Relaxed surfaces of Pd2BiTe (P-6m2)

Miller indices refer to the conventional cell with roughly a = 4.3 Å, c = 5.7 Å. A slab's termination, or an adsorbate's site, needn't be the most stable one. Unless it was free, the lattice is the bulk crystal's, which may come from another functional.

A (10-10) slab (3 Bi, 6 Pd and 3 Te atoms), relaxed in r2SCAN with the first 4 atoms held:
12
Lattice="4.2467 0 0 0 5.6827 0 0 0 24.2673" pbc="T T F"
Te 2.123 2.841 10.908
Pd 0 1.429 12.134
Pd 0 4.254 12.134
Bi 2.123 0 13.36
Te 0 2.841 7.39
Pd 2.123 1.45 8.479
Pd 2.123 4.233 8.479
Bi 0 0 9.545
Te 0 2.841 14.734
Pd 2.123 1.418 15.793
Pd 2.123 4.265 15.793
Bi 0 0 16.944

A (10-10) slab (3 Bi, 6 Pd and 3 Te atoms), relaxed in r2SCAN with the first 7 atoms held:
12
Lattice="4.2467 0 0 0 5.6827 0 0 0 24.2673" pbc="T T F"
Te 0 2.841 6.14
Pd 2.123 1.45 7.229
Pd 2.123 4.233 7.229
Bi 0 0 8.295
Te 2.123 2.841 9.658
Pd 0 1.429 10.884
Pd 0 4.254 10.884
Bi 2.123 0 11.99
Te 0 2.841 13.442
Pd 2.123 1.411 14.455
Pd 2.123 4.272 14.455
Bi 0 0 15.615

A (10-10) slab (3 Bi, 6 Pd and 3 Te atoms), relaxed in r2SCAN with the first 7 atoms held:
12
Lattice="4.2467 0 0 0 5.6827 0 0 0 24.2673" pbc="T T F"
Bi 0 0 6.074
Pd 2.123 1.418 7.224
Pd 2.123 4.265 7.224
Te 0 2.841 8.284
Bi 2.123 0 9.658
Pd 0 1.429 10.884
Pd 0 4.254 10.884
Te 2.123 2.841 11.967
Bi 0 0 13.441
Pd 2.123 1.456 14.452
Pd 2.123 4.226 14.452
Te 0 2.841 15.552

A (10-10) slab with H added as an adsorbate (6 Bi, 1 H, 12 Pd and 6 Te atoms), relaxed in r2SCAN with the first 14 atoms held:
25
Lattice="4.2467 5.6827 0 -4.2467 5.6827 0 0 0 24.2673" pbc="T T F"
Bi 0 0 6.074
Bi 0 5.683 6.074
Pd -2.123 4.265 7.224
Pd 2.123 4.265 7.224
Pd -2.123 7.101 7.224
Pd 2.123 7.101 7.224
Te 0 2.841 8.284
Te 0 8.524 8.284
Bi -2.123 5.683 9.658
Bi 2.123 5.683 9.658
Pd 0 1.429 10.884
Pd 0 4.254 10.884
Pd 0 7.111 10.884
Pd 0 9.937 10.884
Te 2.123 2.864 11.987
Te 2.123 8.5 11.988
Bi 0.033 5.682 13.426
Bi 4.214 5.682 13.426
Pd 2.123 4.191 14.466
Pd 2.123 7.182 14.458
Pd -2.123 4.283 14.601
Pd -2.123 7.088 14.587
Te 0 2.841 15.635
H -2.123 5.69 15.568
Te 0 8.524 15.635

A (10-10) slab with H added as an adsorbate (6 Bi, 1 H, 12 Pd and 6 Te atoms), relaxed in r2SCAN with the first 14 atoms held:
25
Lattice="4.2467 5.6827 0 -4.2467 5.6827 0 0 0 24.2673" pbc="T T F"
Te 0 2.841 6.14
Te 0 8.524 6.14
Pd -2.123 4.233 7.229
Pd 2.123 4.233 7.229
Pd -2.123 7.132 7.229
Pd 2.123 7.132 7.229
Bi 0 0 8.295
Bi 0 5.683 8.295
Te -2.123 2.841 9.658
Te 2.123 2.841 9.658
Pd 0 1.429 10.884
Pd 0 4.254 10.884
Pd 0 7.111 10.884
Pd 0 9.937 10.884
Bi -2.123 5.71 12.028
Bi 2.123 5.655 12.028
Te -0.037 2.841 13.385
Te 0.037 8.524 13.385
Pd -2.123 4.304 14.464
Pd 2.123 7.062 14.464
Pd 2.123 4.233 14.602
Pd -2.123 7.133 14.602
H 2.123 2.841 15.648
Bi 0 0 15.702
Bi 0 5.683 15.702

A (10-10) slab with H added as an adsorbate (6 Bi, 1 H, 12 Pd and 6 Te atoms), relaxed in r2SCAN with the first 14 atoms held:
25
Lattice="4.2467 5.6827 0 -4.2467 5.6827 0 0 0 24.2673" pbc="T T F"
Te 0 2.841 6.14
Te 0 8.524 6.14
Pd -2.123 4.233 7.229
Pd 2.123 4.233 7.229
Pd -2.123 7.132 7.229
Pd 2.123 7.132 7.229
Bi 0 0 8.295
Bi 0 5.683 8.295
Te -2.123 2.841 9.658
Te 2.123 2.841 9.658
Pd 0 1.429 10.884
Pd 0 4.254 10.884
Pd 0 7.111 10.884
Pd 0 9.937 10.884
Bi -2.133 5.67 11.993
Bi 2.122 5.683 12.03
Te 0.013 2.809 13.379
Te -0.03 8.383 13.449
Pd -2.106 4.217 14.359
Pd 2.118 4.19 14.432
Pd -2.23 6.991 14.498
Pd 2.098 7.104 14.612
Bi -0.016 5.593 15.604
Bi -0.063 11.21 15.753
H 2.912 7.248 16.058
